Relaxed structures: Pnma YF3(010) on Fd-3m C(110)

1 cell of YF3(010) on 3 of C(110), with [001] along [1-1-2]; the film is strained by +0.4% and −3.2% in the plane and +1.4% along its normal. The learned potential PET-MAD placed the film on the substrate, for up to three pairs of terminations. DFT then relaxed up to 6 Å on each side of the interface, with the rest of the substrate held and the rest of the film rigid, and the same atoms of each slab alone.

The strained slab of Pnma YF3(010) alone (36 F and 12 Y atoms), relaxed in r2SCAN+rVV10:
48
Lattice="2.5165 3.5588 0 -5.0329 3.5588 0 0 0 33.6" pbc="T T F"
F -4.312 3.513 6.848
F 0.158 4.496 6.848
F -0.488 2.102 8.072
Y -2.706 2.719 8.125
Y 1.442 3.247 8.125
F -2.27 4.92 8.072
F -4.329 3.562 9.457
F 0.106 4.496 9.457
F 1.135 2.394 10.287
F -2.004 3.293 10.287
F -0.762 1.269 11.608
Y -0.188 3.684 11.602
Y -3.661 4.11 11.603
F -1.576 5.457 11.609
F 1.154 2.403 12.897
F -2.004 3.272 12.899
F -4.307 3.591 13.77
F 0.084 4.461 13.771
F -0.516 2.03 15.067
Y -2.645 2.756 15.068
Y 1.425 3.168 15.067
F -2.213 4.968 15.067
F -4.308 3.59 16.365
F 0.086 4.463 16.364
F 1.153 2.404 17.236
F -2.004 3.27 17.236
F -0.761 1.275 18.533
Y -0.186 3.699 18.532
Y -3.667 4.109 18.532
F -1.583 5.455 18.532
F 1.154 2.403 19.827
F -2.004 3.272 19.83
F -4.307 3.591 20.7
F 0.084 4.461 20.702
F -0.515 2.029 21.995
Y -2.646 2.759 22.006
Y 1.423 3.174 22.005
F -2.214 4.968 21.994
F -4.306 3.575 23.314
F 0.105 4.469 23.317
F 1.13 2.369 24.154
F -1.985 3.298 24.158
F -0.792 1.209 25.542
Y -0.205 3.625 25.491
Y -3.613 4.144 25.489
F -1.53 5.502 25.541
F 1.075 2.375 26.777
F -2.009 3.349 26.774
